Relaxed surfaces of ZnV4SiGe2 (I4/mcm)

Miller indices refer to the conventional cell with roughly a = 9.6 Å, c = 4.8 Å. A slab's termination, or an adsorbate's site, needn't be the most stable one. Unless it was free, the lattice is the bulk crystal's, which may come from another functional.

A (110) slab (8 Ge, 4 Si, 16 V and 4 Zn atoms), relaxed in RPBE with the first 16 atoms held:
32
Lattice="4.7778 0 0 2.3889 6.8555 0 0 0 26.8445" pbc="T T F"
V 2.389 2.001 10.266
V 2.389 4.854 10.266
Ge 4.778 3.428 10.384
V 4.778 0.985 11.283
V 4.778 5.87 11.283
Ge 2.389 1.103 12.709
Zn 1.194 3.428 12.709
Zn 3.583 3.428 12.709
Ge 2.389 5.752 12.709
V 4.778 0.985 14.135
V 4.778 5.87 14.135
Ge 4.778 3.428 15.034
V 2.389 2.001 15.152
V 2.389 4.854 15.152
Si 1.194 0 16.137
Si 3.583 0 16.137
V 2.389 0.79 7.443
V 2.389 6.065 7.443
Ge 2.389 3.428 7.837
V 4.778 1.927 8.334
V 4.778 4.928 8.334
Si 1.194 0 9.376
Si 3.583 0 9.376
V 4.778 2.001 17.096
V 4.778 4.854 17.096
Ge 2.389 3.428 17.246
V 2.389 0.932 18.145
V 2.389 5.924 18.145
Zn 1.2 3.428 19.527
Zn 3.578 3.428 19.527
Ge 4.778 1.157 19.623
Ge 4.778 5.699 19.623

A (110) slab (8 Ge, 4 Si, 16 V and 4 Zn atoms), relaxed in RPBE with the first 22 atoms held:
32
Lattice="4.7778 0 0 2.3889 6.8555 0 0 0 26.8445" pbc="T T F"
Ge 4.778 1.157 5.971
Ge 4.778 5.699 5.971
Zn 1.2 3.428 6.068
Zn 3.578 3.428 6.068
V 2.389 0.932 7.45
V 2.389 5.924 7.45
Ge 2.389 3.428 8.348
V 4.778 2.001 8.499
V 4.778 4.854 8.499
Si 1.194 0 9.458
Si 3.583 0 9.458
V 2.389 2.001 10.443
V 2.389 4.854 10.443
Ge 4.778 3.428 10.561
V 4.778 0.985 11.459
V 4.778 5.87 11.459
Ge 2.389 1.103 12.885
Zn 1.194 3.428 12.885
Zn 3.583 3.428 12.885
Ge 2.389 5.752 12.885
V 4.778 0.985 14.312
V 4.778 5.87 14.312
Ge 4.778 3.428 15.242
V 2.389 2.046 15.452
V 2.389 4.81 15.452
Si 1.194 0 16.228
Si 3.583 0 16.228
V 4.778 1.922 17.298
V 4.778 4.933 17.298
Ge 2.389 3.428 17.857
V 2.389 0.784 18.172
V 2.389 6.071 18.172

A (110) slab with H added as an adsorbate (16 Ge, 1 H, 8 Si, 32 V and 8 Zn atoms), relaxed in RPBE with the first 44 atoms held:
65
Lattice="2.3889 6.8555 0 -9.5557 0 0 0 0 26.8445" pbc="T T F"
Ge -4.778 1.157 5.971
Ge 0 1.157 5.971
Ge -4.778 5.699 5.971
Ge 0 5.699 5.971
Zn -8.356 3.428 6.068
Zn -5.978 3.428 6.068
Zn -3.578 3.428 6.068
Zn -1.2 3.428 6.068
V -7.167 0.932 7.45
V -2.389 0.932 7.45
V -7.167 5.924 7.45
V -2.389 5.924 7.45
Ge -7.167 3.428 8.348
Ge -2.389 3.428 8.348
V -4.778 2.001 8.499
V 0 2.001 8.499
V -4.778 4.854 8.499
V 0 4.854 8.499
Si -8.361 0 9.458
Si -5.972 0 9.458
Si -3.583 0 9.458
Si -1.194 0 9.458
V -7.167 2.001 10.443
V -2.389 2.001 10.443
V -7.167 4.854 10.443
V -2.389 4.854 10.443
Ge -4.778 3.428 10.561
Ge 0 3.428 10.561
V -4.778 0.985 11.459
V 0 0.985 11.459
V -4.778 5.87 11.459
V 0 5.87 11.459
Ge -7.167 1.103 12.885
Ge -2.389 1.103 12.885
Zn -5.972 3.428 12.885
Zn -3.583 3.428 12.885
Zn -1.194 3.428 12.885
Zn 1.194 3.428 12.885
Ge -7.167 5.752 12.885
Ge -2.389 5.752 12.885
V -4.778 0.985 14.312
V 0 0.985 14.312
V -4.778 5.87 14.312
V 0 5.87 14.312
Ge -4.774 3.429 15.24
Ge 0.01 3.419 15.245
V -2.389 2.049 15.45
V -2.386 4.809 15.443
V -7.153 2.054 15.454
V -7.151 4.812 15.451
Si -3.579 0.001 16.235
Si -3.58 6.846 16.207
Si 1.191 6.847 16.201
Si -8.359 0.014 16.259
V -4.806 1.913 17.295
V -0.056 1.924 17.329
V -4.758 4.931 17.299
V 0.012 4.915 17.285
Ge -2.416 3.431 17.843
Ge -7.162 3.432 17.866
V -7.083 0.791 18.175
V -2.362 0.775 18.178
V -7.219 6.048 18.169
V -2.392 6.068 18.165
H -0.544 0.903 18.885

A (110) slab with H added as an adsorbate (16 Ge, 1 H, 8 Si, 32 V and 8 Zn atoms), relaxed in RPBE with the first 44 atoms held:
65
Lattice="2.3889 6.8555 0 -9.5557 0 0 0 0 26.8445" pbc="T T F"
Ge -4.778 1.157 5.971
Ge 0 1.157 5.971
Ge -4.778 5.699 5.971
Ge 0 5.699 5.971
Zn -8.356 3.428 6.068
Zn -5.978 3.428 6.068
Zn -3.578 3.428 6.068
Zn -1.2 3.428 6.068
V -7.167 0.932 7.45
V -2.389 0.932 7.45
V -7.167 5.924 7.45
V -2.389 5.924 7.45
Ge -7.167 3.428 8.348
Ge -2.389 3.428 8.348
V -4.778 2.001 8.499
V 0 2.001 8.499
V -4.778 4.854 8.499
V 0 4.854 8.499
Si -8.361 0 9.458
Si -5.972 0 9.458
Si -3.583 0 9.458
Si -1.194 0 9.458
V -7.167 2.001 10.443
V -2.389 2.001 10.443
V -7.167 4.854 10.443
V -2.389 4.854 10.443
Ge -4.778 3.428 10.561
Ge 0 3.428 10.561
V -4.778 0.985 11.459
V 0 0.985 11.459
V -4.778 5.87 11.459
V 0 5.87 11.459
Ge -7.167 1.103 12.885
Ge -2.389 1.103 12.885
Zn -5.972 3.428 12.885
Zn -3.583 3.428 12.885
Zn -1.194 3.428 12.885
Zn 1.194 3.428 12.885
Ge -7.167 5.752 12.885
Ge -2.389 5.752 12.885
V -4.778 0.985 14.312
V 0 0.985 14.312
V -4.778 5.87 14.312
V 0 5.87 14.312
Ge -4.778 3.428 15.242
Ge 0 3.428 15.223
V -2.39 2.047 15.443
V -7.166 4.809 15.443
V -7.174 2.042 15.458
V -2.382 4.813 15.458
Si -5.972 0 16.211
Si -1.194 0 16.213
Si -3.578 0.014 16.261
Si -5.978 6.841 16.261
V -4.825 1.924 17.298
V -0.006 1.941 17.271
V -4.731 4.931 17.298
V 0.006 4.914 17.271
Ge -2.396 3.399 17.852
Ge -7.16 3.457 17.852
V -2.301 0.733 18.23
V -7.129 0.812 18.164
V -2.427 6.043 18.164
V -7.254 6.122 18.23
H -1.194 0 19.475

A (110) slab with N added as an adsorbate (16 Ge, 1 N, 8 Si, 32 V and 8 Zn atoms), relaxed in RPBE with the first 44 atoms held:
65
Lattice="2.3889 6.8555 0 -9.5557 0 0 0 0 26.8445" pbc="T T F"
Ge -4.778 1.157 5.971
Ge 0 1.157 5.971
Ge -4.778 5.699 5.971
Ge 0 5.699 5.971
Zn -8.356 3.428 6.068
Zn -5.978 3.428 6.068
Zn -3.578 3.428 6.068
Zn -1.2 3.428 6.068
V -7.167 0.932 7.45
V -2.389 0.932 7.45
V -7.167 5.924 7.45
V -2.389 5.924 7.45
Ge -7.167 3.428 8.348
Ge -2.389 3.428 8.348
V -4.778 2.001 8.499
V 0 2.001 8.499
V -4.778 4.854 8.499
V 0 4.854 8.499
Si -8.361 0 9.458
Si -5.972 0 9.458
Si -3.583 0 9.458
Si -1.194 0 9.458
V -7.167 2.001 10.443
V -2.389 2.001 10.443
V -7.167 4.854 10.443
V -2.389 4.854 10.443
Ge -4.778 3.428 10.561
Ge 0 3.428 10.561
V -4.778 0.985 11.459
V 0 0.985 11.459
V -4.778 5.87 11.459
V 0 5.87 11.459
Ge -7.167 1.103 12.885
Ge -2.389 1.103 12.885
Zn -5.972 3.428 12.885
Zn -3.583 3.428 12.885
Zn -1.194 3.428 12.885
Zn 1.194 3.428 12.885
Ge -7.167 5.752 12.885
Ge -2.389 5.752 12.885
V -4.778 0.985 14.312
V 0 0.985 14.312
V -4.778 5.87 14.312
V 0 5.87 14.312
Ge -4.77 3.417 15.23
Ge -0.002 3.425 15.22
V -7.159 2.044 15.414
V -2.388 2.061 15.441
V -7.161 4.785 15.418
V -2.396 4.869 15.46
Si -5.966 6.818 16.171
Si 1.187 6.818 16.164
Si -3.56 0.063 16.338
Si -5.994 0.064 16.367
V -0.007 1.887 17.267
V -4.747 1.99 17.332
V -4.754 4.889 17.278
V -0.045 4.894 17.266
Ge -7.136 3.373 17.789
Ge -2.421 3.441 17.844
V -7.186 5.941 18.084
V -2.36 6.043 18.227
V -7.596 0.796 18.298
V -1.997 0.786 18.281
N -0.002 0.81 18.929

A (110) slab with N added as an adsorbate (16 Ge, 1 N, 8 Si, 32 V and 8 Zn atoms), relaxed in RPBE with the first 44 atoms held:
65
Lattice="2.3889 6.8555 0 -9.5557 0 0 0 0 26.8445" pbc="T T F"
Ge -4.778 1.157 5.971
Ge 0 1.157 5.971
Ge -4.778 5.699 5.971
Ge 0 5.699 5.971
Zn -8.356 3.428 6.068
Zn -5.978 3.428 6.068
Zn -3.578 3.428 6.068
Zn -1.2 3.428 6.068
V -7.167 0.932 7.45
V -2.389 0.932 7.45
V -7.167 5.924 7.45
V -2.389 5.924 7.45
Ge -7.167 3.428 8.348
Ge -2.389 3.428 8.348
V -4.778 2.001 8.499
V 0 2.001 8.499
V -4.778 4.854 8.499
V 0 4.854 8.499
Si -8.361 0 9.458
Si -5.972 0 9.458
Si -3.583 0 9.458
Si -1.194 0 9.458
V -7.167 2.001 10.443
V -2.389 2.001 10.443
V -7.167 4.854 10.443
V -2.389 4.854 10.443
Ge -4.778 3.428 10.561
Ge 0 3.428 10.561
V -4.778 0.985 11.459
V 0 0.985 11.459
V -4.778 5.87 11.459
V 0 5.87 11.459
Ge -7.167 1.103 12.885
Ge -2.389 1.103 12.885
Zn -5.972 3.428 12.885
Zn -3.583 3.428 12.885
Zn -1.194 3.428 12.885
Zn 1.194 3.428 12.885
Ge -7.167 5.752 12.885
Ge -2.389 5.752 12.885
V -4.778 0.985 14.312
V 0 0.985 14.312
V -4.778 5.87 14.312
V 0 5.87 14.312
Ge -4.789 3.432 15.229
Ge -0.009 3.395 15.273
V -2.42 2.04 15.45
V -7.171 4.815 15.418
V -7.169 2.072 15.454
V -2.407 4.815 15.453
Si -1.198 6.84 16.214
Si 1.185 6.848 16.249
Si -5.971 6.852 16.197
Si -5.977 0.036 16.258
V -4.697 1.936 17.289
V -4.753 4.934 17.278
V -0.043 4.907 17.292
V -0.025 1.88 17.407
Ge -7.087 3.458 17.796
Ge -2.391 3.426 17.885
V -7.254 0.819 18.232
V -2.463 0.766 18.196
V -7.144 6.06 18.188
V -2.371 6.064 18.172
N -8.987 0.781 18.974

A (110) slab (16 Ge, 8 Si, 32 V and 8 Zn atoms), relaxed in RPBE with the first 44 atoms held:
64
Lattice="2.3889 6.8555 0 -9.5557 0 0 0 0 26.8445" pbc="T T F"
Ge -4.778 1.157 5.971
Ge 0 1.157 5.971
Ge -4.778 5.699 5.971
Ge 0 5.699 5.971
Zn -8.356 3.428 6.068
Zn -5.978 3.428 6.068
Zn -3.578 3.428 6.068
Zn -1.2 3.428 6.068
V -7.167 0.932 7.45
V -2.389 0.932 7.45
V -7.167 5.924 7.45
V -2.389 5.924 7.45
Ge -7.167 3.428 8.348
Ge -2.389 3.428 8.348
V -4.778 2.001 8.499
V 0 2.001 8.499
V -4.778 4.854 8.499
V 0 4.854 8.499
Si -8.361 0 9.458
Si -5.972 0 9.458
Si -3.583 0 9.458
Si -1.194 0 9.458
V -7.167 2.001 10.443
V -2.389 2.001 10.443
V -7.167 4.854 10.443
V -2.389 4.854 10.443
Ge -4.778 3.428 10.561
Ge 0 3.428 10.561
V -4.778 0.985 11.459
V 0 0.985 11.459
V -4.778 5.87 11.459
V 0 5.87 11.459
Ge -7.167 1.103 12.885
Ge -2.389 1.103 12.885
Zn -5.972 3.428 12.885
Zn -3.583 3.428 12.885
Zn -1.194 3.428 12.885
Zn 1.194 3.428 12.885
Ge -7.167 5.752 12.885
Ge -2.389 5.752 12.885
V -4.778 0.985 14.312
V 0 0.985 14.312
V -4.778 5.87 14.312
V 0 5.87 14.312
Ge -4.778 3.428 15.243
Ge 0 3.426 15.242
V -7.162 2.045 15.452
V -2.39 2.047 15.453
V -7.166 4.811 15.452
V -2.389 4.81 15.452
Si -8.361 0.002 16.228
Si -5.972 0 16.227
Si -3.583 0.002 16.228
Si -1.194 0.001 16.228
V -4.779 1.921 17.298
V 0 1.924 17.298
V -4.778 4.937 17.3
V -0.002 4.934 17.296
Ge -7.164 3.43 17.856
Ge -2.385 3.43 17.856
V -7.165 0.786 18.172
V -2.388 0.784 18.174
V -7.168 6.077 18.173
V -2.389 6.075 18.172
